Relaxed structures: Fm-3m Al(110) on P-43m Cu3TaSe4(110)

4 cells of Al(110) on 1 of Cu3TaSe4(110), with [1-10] along [001]; the film is strained by −0.1% and −0.1% in the plane and +0.3% along its normal. The learned potential PET-MAD placed the film on the substrate, for up to three pairs of terminations. DFT then relaxed up to 6 Å on each side of the interface, with the rest of the substrate held and the rest of the film rigid, and the same atoms of each slab alone.

The interface (Al36Cu15Se20Ta5), relaxed in r2SCAN+rVV10:
76
Lattice="5.6194 0 0 0 7.947 0 0 0 46.08" pbc="T T F"
Se 4.286 4.203 6.633
Cu 3.056 6.09 7.13
Se 1.407 2.013 8.582
Ta 2.814 3.965 8.598
Cu 0.009 3.996 8.65
Se 1.389 6.023 8.745
Se 4.221 0.001 10.623
Cu 2.747 1.962 10.602
Se 4.204 3.929 10.614
Cu 2.856 5.931 10.671
Cu 0 0 12.618
Ta 2.81 0 12.618
Se 1.397 1.998 12.618
Se 1.397 5.949 12.618
Se 4.222 0 14.615
Cu 2.81 1.987 14.604
Se 4.222 3.973 14.594
Cu 2.81 5.96 14.604
Se 1.397 1.976 16.591
Cu 0 3.973 16.591
Ta 2.81 3.973 16.591
Se 1.397 5.971 16.591
Se 4.222 0 18.567
Cu 2.81 1.987 18.578
Se 4.222 3.973 18.589
Cu 2.81 5.96 18.578
Cu 0 0 20.565
Ta 2.81 0 20.565
Se 1.397 1.998 20.565
Se 1.397 5.949 20.565
Se 4.195 3.975 22.403
Cu 2.808 1.983 22.544
Cu 2.828 5.975 22.535
Se 4.236 0.009 22.554
Cu 0.143 3.988 24.191
Ta 2.883 3.994 24.485
Se 1.501 2.016 24.567
Se 1.501 5.981 24.558
Se 4.523 4.255 26.265
Cu 2.522 5.345 27.251
Al 1.275 3.24 28.395
Al 4.061 3.159 28.435
Al 1.186 7.099 28.36
Al 4.054 7.116 28.363
Al 2.655 1.182 29.631
Al 5.477 1.213 29.637
Al 5.458 5.144 29.791
Al 2.662 5.158 29.78
Al 1.255 7.157 31.146
Al 4.07 7.172 31.147
Al 4.074 3.135 31.213
Al 1.272 3.155 31.175
Al 2.666 1.161 32.557
Al 5.492 1.169 32.583
Al 2.672 5.167 32.593
Al 5.482 5.166 32.589
Al 1.275 3.172 34.043
Al 4.085 3.172 34.043
Al 1.275 7.146 34.043
Al 4.085 7.146 34.043
Al 2.681 1.184 35.482
Al 5.49 1.184 35.482
Al 2.681 5.158 35.482
Al 5.49 5.158 35.482
Al 1.276 3.172 36.857
Al 4.086 3.172 36.857
Al 1.276 7.145 36.857
Al 4.086 7.145 36.857
Al 2.681 1.185 38.322
Al 5.49 1.185 38.322
Al 2.681 5.158 38.322
Al 5.49 5.158 38.322
Al 1.276 3.169 39.643
Al 4.086 3.169 39.643
Al 1.276 7.142 39.643
Al 4.086 7.142 39.643

The strained slab of Fm-3m Al(110) alone (Al36), relaxed in r2SCAN+rVV10:
36
Lattice="5.6194 0 0 0 7.947 0 0 0 25.6" pbc="T T F"
Al 1.278 3.182 7.155
Al 4.088 3.182 7.155
Al 1.278 7.156 7.155
Al 4.088 7.156 7.155
Al 2.683 1.196 8.449
Al 5.492 1.196 8.449
Al 2.683 5.169 8.449
Al 5.492 5.169 8.449
Al 1.278 3.182 9.925
Al 4.087 3.182 9.925
Al 1.278 7.156 9.925
Al 4.087 7.156 9.925
Al 2.682 1.196 11.322
Al 5.492 1.196 11.322
Al 2.682 5.17 11.322
Al 5.492 5.17 11.322
Al 1.277 3.183 12.795
Al 4.087 3.183 12.795
Al 1.277 7.157 12.795
Al 4.087 7.157 12.795
Al 2.683 1.195 14.234
Al 5.492 1.195 14.234
Al 2.683 5.168 14.234
Al 5.492 5.168 14.234
Al 1.278 3.182 15.609
Al 4.088 3.182 15.609
Al 1.278 7.156 15.609
Al 4.088 7.156 15.609
Al 2.683 1.195 17.074
Al 5.492 1.195 17.074
Al 2.683 5.169 17.074
Al 5.492 5.169 17.074
Al 1.278 3.179 18.396
Al 4.088 3.179 18.396
Al 1.278 7.153 18.396
Al 4.088 7.153 18.396
